Relaxed structures: amorphous Zn67Al25Ga8 oxide

A learned potential made each cell by melting and quenching, and DFT then relaxed it at 0 K.

A cell of the glass, with its volume free (Al12Ga4O56Zn32), relaxed in r2SCAN+rVV10:
104
Lattice="10.684 0 0 0 10.684 0 0 0 10.684" pbc="T T T"
O 0.691 7.345 0.066
O 5.578 4.882 0.3
Zn 1.713 8.991 0.342
Zn 3.459 3.903 0.525
O 5.156 7.871 0.577
O 8.199 6.82 0.707
O 4.907 10.595 0.798
O 2.026 2.366 0.98
O 10.472 4.749 1.205
Al 1.003 6.047 1.234
Zn 9.931 10.629 1.302
Ga 5.829 1.412 1.359
O 9.658 1.882 1.578
O 2.541 5.243 1.558
O 4.751 2.889 1.82
O 7.676 3.757 1.768
Zn 8.793 5.41 1.902
Zn 6.803 7.577 1.853
Zn 0.483 3.141 2.034
Ga 5.919 4.386 2.083
O 2.502 8.938 2.061
Zn 4.152 9.793 2.435
Zn 3.034 1.985 2.645
Al 8.309 2.328 2.627
O 10.423 9.33 2.603
O 7.004 1.167 2.772
O 5.92 6.073 2.801
O 0.813 6.772 2.888
Al 1.199 8.513 3.138
O 4.22 0.788 3.486
O 7.386 8.441 3.517
O 1.731 3.192 3.586
Zn 2.159 5.136 3.579
Zn 4.639 7.061 3.712
O 8.507 5.673 3.829
Zn 9.076 9.277 3.983
O 8.818 3.01 4.144
O 4.568 8.884 4.138
Zn 5.733 1.701 4.327
O 6.076 3.68 4.27
Zn 10.277 6.313 4.413
O 1.658 0.659 4.562
Al 7.721 4.299 4.681
O 3.574 5.862 4.698
Zn 6.338 9.523 4.673
O 1.664 8.67 4.84
Zn 3.22 10.248 4.907
Al 1.852 2.291 5.142
Zn 7.741 7.051 5.148
O 9.354 0.018 5.166
O 0.995 5.412 5.336
Zn 4.494 4.239 5.372
O 9.526 7.803 5.447
Zn 9.538 1.84 5.512
Zn 0.468 10.194 5.608
O 6.297 0.409 5.692
O 3.429 2.692 5.819
Zn 2.432 7.156 5.781
O 0.541 2.383 6.299
O 7.654 5.11 6.265
O 6.469 7.949 6.416
O 8.189 2.469 6.816
O 3.532 10.606 6.827
Al 7.109 1.118 7.085
Al 0.762 5.312 7.052
O 3.848 7.674 7.133
O 4.724 4.906 7.201
Zn 4.889 9.376 7.22
Ga 5.391 6.613 7.261
Zn 10.203 8.042 7.257
Zn 3.949 1.79 7.517
Al 8.396 4.066 7.492
O 1.143 6.957 7.513
O 0.359 9.814 7.6
O 10.112 4.361 7.653
O 1.875 4.257 7.941
O 5.805 1.803 8.025
Al 0.657 2.872 7.979
O 8.079 10.599 7.981
Zn 7.465 8.637 8.071
Zn 2.133 10.31 8.124
O 2.007 1.608 8.514
Al 3.511 4.582 8.453
Zn 2.525 7.468 8.731
O 8.918 7.529 8.661
O 6.147 6.709 8.944
Zn 9.856 10.638 8.937
O 5.83 9.53 8.967
O 7.828 4.13 9.181
O 10.361 2.202 9.396
O 4.018 3.257 9.447
Zn 5.993 3.19 9.451
O 3.514 6.011 9.517
Zn 7.884 6.042 9.593
O 3.089 9.174 9.587
Zn 7.194 0.09 9.776
Ga 1.314 1.534 10.235
Al 5.056 6.38 10.314
Al 4.725 9.299 10.304
Zn 8.782 2.864 10.509
Zn 9.533 8.04 10.536
O 0.675 10.538 10.521
O 6.987 1.803 10.619
O 8.778 9.876 10.572

A cell of the glass, with its volume free (Al12Ga4O56Zn32), relaxed in r2SCAN+rVV10:
104
Lattice="10.7671 0 0 0 10.7671 0 0 0 10.7671" pbc="T T T"
Zn 6.029 7.478 0.006
O 10.049 8.398 0.195
O 3.843 2.85 0.344
O 5.717 9.326 0.333
O 8.408 4.061 0.483
O 2.764 8.307 0.491
O 1.923 0.742 0.572
O 2.706 5.765 0.691
Al 10.026 4.699 0.761
O 9.892 0.836 0.891
O 5.805 5.514 1.007
O 6.884 1.815 1.087
O 0.599 3.732 1.368
Zn 3.889 4.518 1.521
Zn 4.026 9.419 1.461
Zn 6.541 10.608 1.517
Zn 5.058 2.153 1.759
O 10.01 6.029 1.82
Al 10.108 7.764 1.825
Ga 2.405 7.067 2.043
Zn 7.952 3.035 2.221
O 4.667 0.324 2.296
Zn 2.212 0.94 2.415
Al 9.481 0.655 2.557
O 0.921 7.996 2.583
O 7.947 10.517 2.748
Ga 6.224 5.27 2.823
O 3.893 7.909 2.803
O 4.984 3.821 3.025
Al 1.099 4.005 3.06
O 8.94 7.963 3.103
O 9.294 2.198 3.254
O 2.253 5.443 3.296
O 7.785 4.558 3.369
O 1.975 2.544 3.452
Zn 9.206 5.899 3.621
O 10.243 10.383 3.795
O 6.264 6.748 3.864
Al 8.654 9.439 3.929
O 2.482 10.582 3.949
Zn 1.21 9.188 4.018
Al 4.863 7.724 4.225
O 10.628 4.357 4.296
Zn 4.399 10.763 4.295
O 5.494 9.244 4.838
Zn 9.794 2.727 4.983
Al 2.707 5.633 5.018
Zn 4.97 3.518 5.097
Zn 2.63 2.09 5.212
O 4.607 1.604 5.403
O 4.031 6.71 5.388
O 9.049 6.461 5.53
Zn 7.109 6.099 5.558
O 8.173 9.459 5.614
Zn 0.197 0.083 5.736
O 3.086 4.042 5.707
O 0.474 8.947 5.869
Zn 10.479 5.305 6.076
O 6.108 4.583 6.204
O 1.486 6.195 6.173
Zn 9.541 8.168 6.337
Al 6.544 9.246 6.274
O 9.811 1.473 6.421
O 1.766 1.015 6.58
O 6.567 7.562 6.913
O 3.388 8.896 6.928
Zn 1.731 7.962 6.997
Zn 4.583 7.402 7.22
Zn 5.369 1.368 7.262
O 0.357 3.924 7.273
O 7.084 2.264 7.436
Zn 2.164 4.595 7.389
O 5.894 10.256 7.54
Zn 2.999 10.638 7.456
Al 6.956 3.977 7.611
Zn 0.594 2.037 7.747
Zn 8.507 1.081 7.828
O 8.39 4.98 7.793
Zn 7.845 6.858 8.271
O 9.429 8.089 8.302
O 4.065 2.081 8.525
Zn 9.752 4.006 8.7
O 2.99 5.064 9.027
O 1.59 7.657 8.961
O 6.247 4.291 9.224
O 4.688 7.469 9.223
Zn 5.104 9.597 9.19
Zn 4.441 3.782 9.29
O 0.322 10.536 9.335
O 8.12 10.666 9.343
O 9.739 2.175 9.364
O 3.384 10.565 9.413
O 1.532 2.363 9.528
Zn 10.614 7.04 9.548
Ga 9.521 9.534 9.575
Ga 3.036 6.867 9.87
Al 3.094 1.514 9.993
O 10.699 5.183 9.966
Zn 1.801 9.503 10.084
O 7.614 6.627 10.157
Al 0.343 1.247 10.427
Zn 1.694 4.186 10.404
Zn 8.27 1.509 10.538
Al 7.081 5.014 10.577

A cell of the glass, with its volume free (Al12Ga4O56Zn32), relaxed in r2SCAN+rVV10:
104
Lattice="10.6041 0 0 0 10.6041 0 0 0 10.6041" pbc="T T T"
Al 9.888 4.476 0.119
O 5.258 6.964 0.088
O 1.921 2.569 0.182
O 8.267 5.052 0.269
Ga 1.765 6.246 0.4
Zn 6.374 0.584 0.468
O 1.813 8.054 0.489
O 9.929 2.774 0.559
Al 4.776 5.434 0.796
Al 8.891 9.581 0.784
Zn 0.545 1.07 0.865
O 4.481 10.215 0.921
O 6.904 2.394 1.11
Zn 7.968 6.775 1.092
O 0.255 5.461 1.188
Zn 5.438 8.54 1.217
O 3.107 5.397 1.394
O 7.149 9.612 1.621
Ga 8.618 2.351 1.758
O 3.89 2.245 1.868
Zn 2.301 3.475 1.914
O 1.801 0.151 2.029
O 9.906 8.658 1.975
Al 3.509 0.507 2.069
O 9.352 0.667 2.084
O 5.696 4.954 2.168
Zn 1.207 8.856 2.176
Zn 5.586 3.067 2.402
Zn 10.315 4.808 3.03
O 7.599 7.048 2.974
O 5.076 8.051 3.053
O 8.812 3.479 3.238
Zn 2.921 5.897 3.327
O 1.583 4.36 3.464
Zn 5.891 6.311 3.537
O 2.156 7.695 3.504
Zn 6.858 9.004 3.457
Zn 9.282 7.839 3.568
O 3.849 0.204 3.795
Ga 9.618 0.416 3.894
Zn 3.705 8.809 4.131
O 6.06 2.652 4.249
O 10.122 6.264 4.339
Zn 2.335 1.141 4.585
Al 7.813 2.977 4.645
O 0.459 1.169 4.659
O 4.363 5.718 4.679
O 9.016 9.444 4.654
Zn 5.43 0.881 4.844
O 8.309 1.326 5.012
Zn 1.1 7.159 5.066
O 6.481 9.851 5.137
Zn 4.805 3.916 5.206
O 3.089 2.921 5.312
Zn 1.481 4.073 5.446
O 7.602 4.38 5.693
Zn 9.095 5.52 5.722
O 0.992 8.809 5.964
Al 8.068 10.31 6.034
O 3.837 8.647 6.056
O 10.472 3.275 6.188
Zn 3.605 6.726 6.25
Al 0.284 1.505 6.505
O 1.739 5.838 6.479
O 4.647 0.884 6.673
O 2.027 1.02 6.66
Zn 5.392 9.616 6.837
Al 3.458 2.171 6.923
Zn 2.444 9.714 6.938
O 9.765 0.125 6.97
O 5.025 3.456 7.135
Ga 10.186 8.868 7.064
O 8.396 8.526 7.206
Zn 6.601 4.637 7.406
O 7.144 0.237 7.462
O 9.726 5.865 7.473
Zn 9.395 3.684 7.79
O 4.455 6.304 7.849
Zn 6.177 1.825 7.919
Al 0.832 6.067 8.082
O 2.735 3.056 8.308
O 0.123 1.946 8.371
O 7.641 3.191 8.455
Zn 3.757 4.704 8.53
O 6.939 6.147 8.509
O 0.398 7.861 8.542
Zn 8.635 7 8.652
O 5.546 8.855 8.704
Zn 7.45 9.432 8.845
Al 5.537 7.098 8.925
O 2.477 9.747 8.878
Zn 9.427 0.724 8.964
Al 1.235 2.981 9.208
O 0.159 4.428 9.184
O 2.171 5.855 9.266
Zn 4.187 10.152 9.528
O 5.164 1.262 9.551
Al 1.177 8.969 9.739
O 8.092 0.167 10.167
Zn 6.934 3.811 10.169
O 4.934 4.189 10.161
O 8.376 8.086 10.298
O 10.551 10.119 10.328
Zn 3.915 2.457 10.354

A cell of the glass, with its volume free (Al11Ga3O52Zn31), relaxed in r2SCAN+rVV10:
97
Lattice="10.4142 0 0 0 10.4142 0 0 0 10.4142" pbc="T T T"
Zn 1.734 1.513 0.066
O 5.646 3.374 0.296
O 10.163 7.884 0.282
Zn 9.763 9.682 0.345
Al 9.204 2.067 0.637
O 2.472 3.232 0.582
Zn 5.867 1.532 0.881
Zn 0.858 4.407 0.943
Zn 3.153 9.349 0.856
O 7.706 9.305 0.919
O 6.825 6.783 1.026
O 0.162 0.847 1.223
Zn 6.096 4.958 1.338
Al 3.358 6.262 1.542
Zn 8.669 7.472 1.53
O 4.954 0.01 1.601
O 7.799 1.433 1.646
O 9.892 3.334 1.708
Zn 5.76 8.45 1.717
O 1.664 5.993 1.869
O 3.769 7.924 1.986
O 2.323 0.076 2.303
Zn 3.303 3.538 2.279
O 4.329 5.19 2.509
Al 7.842 10.157 2.536
Al 0.626 0.01 2.832
Al 3.889 0.541 2.904
O 9.515 9.437 2.859
O 6.801 4.397 3.044
O 4.158 2.182 3.298
Zn 7.539 2.671 3.267
O 9.086 6.881 3.286
O 6.688 8.996 3.377
Zn 0.056 2.932 3.536
O 1.784 3.811 3.697
Zn 1.286 5.65 3.716
Zn 3.068 8.307 3.926
Zn 8.272 5.306 3.983
O 7.452 0.843 4.075
O 0.162 1.086 4.178
Zn 5.335 5.287 4.202
Al 10.092 8.054 4.219
O 1.234 9.034 4.189
O 4.155 10.003 4.376
O 8.898 3.545 4.508
Zn 3.04 2.856 4.805
Zn 7.319 7.902 4.909
Ga 6.005 10.358 4.903
O 3.865 6.903 4.96
O 0.428 6.573 5.117
Zn 8.948 0.444 5.251
O 6.866 6.075 5.318
O 4.454 4.059 5.528
O 9.072 8.836 5.471
Zn 1.108 0.128 5.641
O 5.38 1.361 6.05
O 2.263 1.64 6.095
O 6.3 9.046 6.147
Zn 3.718 0.415 6.256
Zn 3.392 5.56 6.31
Zn 8.477 3.27 6.356
Zn 4.751 7.982 6.371
Al 5.146 2.95 6.727
Al 0.347 5.798 6.715
O 9.011 1.497 6.836
O 1.78 4.823 6.919
O 9.395 4.777 7.18
Zn 6.576 5.603 7.16
O 6.694 3.583 7.266
Zn 9.329 8.541 7.372
O 3.643 9.311 7.383
O 0.416 10.03 7.475
Zn 2.057 3.024 7.615
O 4.666 6.395 7.638
O 0.202 7.167 7.834
O 3.993 3.039 8.065
Al 10.063 1.117 8.158
Zn 1.95 9.294 8.373
O 7.913 8.547 8.628
O 0.858 2.173 8.805
O 7.409 5.764 8.906
Zn 4.628 10.146 8.914
Ga 9.02 4.774 9.005
Zn 6.719 2.863 9.101
Al 3.991 7.016 9.15
O 6.004 0.981 9.327
O 2.328 7.615 9.401
Zn 7.429 10.182 9.442
Al 0.667 6.971 9.539
O 9.136 0.72 9.605
Ga 6.927 7.39 9.649
O 5.19 8.241 9.667
O 2.8 0.016 9.776
O 8.513 3.192 9.773
Zn 3.938 3.822 9.809
O 0.173 5.318 9.8
O 3.941 5.75 10.351

A cell of the glass, with its volume free (Al12Ga4O55Zn31), relaxed in r2SCAN+rVV10:
102
Lattice="10.7526 0 0 0 10.7526 0 0 0 10.7526" pbc="T T T"
O 7.392 8.128 0.036
Zn 3.049 9.142 0.099
O 1.815 5.979 0.152
O 1.882 3.234 0.384
Zn 5.321 0.878 0.556
O 9.779 1.792 0.585
O 9.627 4.819 0.698
Zn 7.779 4.302 0.973
Zn 10.497 6.507 1
Al 8.167 1.402 1.093
O 6.154 5.315 1.053
Zn 0.081 3.328 1.152
Zn 3.721 3.702 1.249
O 2.352 10.698 1.31
O 10.29 8.429 1.543
Zn 6.863 9.066 1.596
O 5.19 10.037 1.587
Al 2.315 6.437 1.801
O 3.052 8.01 1.812
O 8.123 10.564 1.824
Zn 0.744 9.894 1.86
O 4.538 2.165 2.039
O 7.779 2.75 2.254
O 3.552 5.332 2.53
Ga 5.389 5.975 2.525
Al 4.314 8.93 2.605
O 0.799 6.237 2.725
Zn 3.313 0.784 2.784
O 5.609 7.737 2.972
O 0.076 3.376 3.128
O 10.647 0.243 3.22
Zn 5.981 2.724 3.202
Al 8.983 10.536 3.348
Zn 10.478 8.019 3.594
Ga 9.135 2.78 3.771
O 5.958 4.686 3.774
O 8.713 8.94 4.019
O 3.977 9.913 4.01
O 8.855 4.662 4.067
Ga 0.021 5.184 4.088
O 8.322 1.156 4.236
O 1.252 8.851 4.381
O 2.41 1.336 4.452
Zn 1.247 2.76 4.615
Zn 3.464 5.297 4.623
Al 7.331 5.148 4.745
Zn 1.04 10.658 4.819
O 5.575 1.863 4.977
O 1.548 4.621 5.13
O 10.319 6.691 5.138
Zn 4.798 8.415 5.221
Al 7.73 8.374 5.33
Zn 4.016 0.59 5.381
O 7.147 6.736 5.39
O 3.551 7.064 5.416
Zn 6.903 0.528 5.469
O 6.354 9.421 5.517
O 10.051 2.697 5.599
Zn 1.84 7.775 5.806
O 4.077 4.21 6.1
Ga 5.563 3.212 6.306
O 7.184 4.2 6.252
O 0.485 0.373 6.676
Al 9.759 1.326 6.706
O 8.335 0.328 6.764
Al 9.973 7.106 6.803
Zn 9.169 3.902 6.887
O 8.694 8.351 6.863
Zn 2.343 4.488 6.976
O 3.554 0.132 7.131
Zn 7.158 6.055 7.301
O 9.182 5.684 7.519
O 0.714 7.79 7.452
Zn 2.074 1.241 7.698
O 5.822 2.321 7.872
Al 8.224 9.76 7.885
O 9.313 2.343 8.152
O 2.418 3.076 8.358
Zn 0.674 9.674 8.428
O 1.702 5.518 8.482
O 6.616 9.592 8.457
Zn 4.699 10.358 8.568
O 6.115 6.695 8.673
Zn 4.285 2.658 8.932
Zn 7.42 2.477 8.96
O 9.461 9.974 9.126
Al 1.137 7.019 9.245
O 1.102 0.664 9.281
Al 6.166 8.247 9.509
Zn 10.05 1.152 9.593
O 7.505 4.312 9.647
Zn 9.061 5.427 9.554
Al 2.283 4.442 9.795
O 10.156 6.994 9.776
O 1.606 8.609 9.76
O 4.56 8.806 9.796
O 4.037 1.014 9.903
Zn 5.75 5.269 9.898
O 4.074 4.3 10.114
O 7.001 1.483 10.577
Zn 9.266 8.662 10.588
Zn 2.235 1.312 10.663

A cell of the glass, with its volume free (Al12Ga4O56Zn32), relaxed in r2SCAN+rVV10:
104
Lattice="10.7323 0 0 0 10.7323 0 0 0 10.7323" pbc="T T T"
Al 9.453 7.342 0.031
O 1.387 2.498 0.297
Zn 8.947 4.272 0.314
O 0.398 7.469 0.537
Ga 9.16 0.017 0.56
Ga 1.962 0.811 0.587
Al 1.368 5.973 0.597
O 5.277 9.907 0.773
O 0.16 4.803 0.901
Zn 5.88 3.028 1.014
O 8.586 6.207 1.024
O 0.301 10.695 1.033
Zn 6.62 8.568 1.312
Al 0.313 3.203 1.488
O 9.367 2.717 1.611
Zn 1.021 8.876 1.668
O 2.523 5.809 1.919
O 2.96 8.622 2.061
Al 4.12 9.982 2.131
O 2.934 0.612 2.196
O 6.412 1.617 2.276
O 8.561 10.397 2.251
O 4.664 3.632 2.729
Al 8.104 6.19 2.681
O 7.174 4.718 2.866
O 7.262 7.759 2.892
Zn 10.307 0.276 2.999
Al 3.098 7.113 2.956
O 1.153 3.093 3.059
Zn 2.783 4.236 3.055
Zn 8.189 2.823 3.172
O 4.741 6.698 3.373
O 0.172 9.196 3.375
Zn 7.011 10.7 3.373
O 5.263 9.828 3.455
Ga 5.344 2.134 3.709
Ga 5.514 5.062 3.73
Zn 2.241 1.488 3.773
O 9.4 6.597 3.805
Zn 9.039 8.574 3.764
O 9.879 1.617 4.225
Zn 5.8 8.128 4.289
O 2.08 7.075 4.4
O 3.952 1.494 4.746
O 6.885 2.235 4.75
Al 0.149 3.112 4.672
O 9.252 3.981 4.844
Zn 1.354 8.918 4.885
O 7.964 9.747 4.894
O 3.395 4.511 4.957
Al 9.919 5.617 5.131
O 0.753 4.8 5.23
O 6.225 5.071 5.394
O 3.159 9.353 5.359
O 1.438 2.151 5.489
Al 2.225 5.71 5.495
Zn 9.182 0.372 5.585
Zn 7.566 3.776 5.821
Al 3.962 0.08 5.886
O 0.044 9.896 6.069
O 5.762 7.734 6.241
Zn 3.292 2.986 6.29
O 5.597 10.584 6.293
Zn 6.455 1.499 6.644
O 9.72 6.444 6.635
Zn 1.034 0.753 6.73
Zn 3.919 8.145 6.678
Zn 6.946 9.324 6.659
Zn 5.732 5.905 6.973
O 8.363 1.334 7.109
O 2.633 6.366 7.076
Zn 10.138 8.265 7.126
O 2.938 0.48 7.279
O 4.991 2.571 7.313
O 7.609 4.109 7.723
O 8.522 9.11 7.818
Zn 9.119 5.37 8.133
O 2.491 3.194 8.219
Zn 9.286 0.073 8.38
Al 2.122 7.256 8.55
O 0.811 8.384 8.45
O 0.322 0.852 8.561
Zn 8.588 2.589 8.627
O 3.472 8.392 8.574
Zn 3.311 4.825 8.693
O 5.152 5.375 8.694
Zn 1.881 10.01 8.652
Zn 3.754 1.622 8.762
Zn 5.962 3.516 8.773
O 6.372 9.802 8.94
Zn 0.803 2.776 9.112
O 9.904 3.861 9.204
O 8.595 6.882 9.259
Al 7.605 8.514 9.28
O 2.151 5.996 9.76
Zn 4.75 9.032 9.78
O 2.972 0.109 10.008
O 8.321 0.994 9.985
O 5.204 2.13 10.081
Zn 6.29 0.552 10.177
Zn 6.584 5.859 10.178
O 6.286 7.674 10.323
O 7.021 4.087 10.572
O 8.715 8.985 10.677
